Relaxed crystal structures

Cu2ZnTiS4 (I-42m), relaxed in r2SCAN:
{"group": "I-42m", "cell": {"a": 5.352, "c": 10.514}, "sites": [["Zn", "2a", 0, 0, 0], ["Ti", "2b", 0, 0, 0.5], ["Cu", "4d", 0, 0.5, 0.25], ["S", "8i", 0.2536, 0.2536, 0.1273]]}

Cu2ZnGeS4 (P-42c), relaxed in r2SCAN:
{"group": "P-42c", "cell": {"a": 5.3, "c": 10.544}, "sites": [["Ge", "2e", 0, 0, 0], ["Cu", "2f", 0.5, 0.5, 0], ["Zn", "2b", 0.5, 0, 0.25], ["Cu", "2d", 0, 0.5, 0.25], ["S", "8n", 0.2451, 0.2524, 0.1223]]}

Cu2GaAlS4 (P-42c), relaxed in r2SCAN:
{"group": "P-42c", "cell": {"a": 5.306, "c": 10.483}, "sites": [["Ga", "2e", 0, 0, 0], ["Cu", "2f", 0.5, 0.5, 0], ["Al", "2b", 0.5, 0, 0.25], ["Cu", "2d", 0, 0.5, 0.25], ["S", "8n", 0.254, 0.2485, 0.1257]]}

Cu2ZnGeS4 (P-42m), relaxed in r2SCAN:
{"group": "P-42m", "cell": {"a": 5.271, "c": 5.328}, "sites": [["Ge", "1a", 0, 0, 0], ["Zn", "1d", 0.5, 0.5, 0], ["Cu", "2f", 0.5, 0, 0.5], ["S", "4n", 0.2445, 0.2445, 0.2529]]}
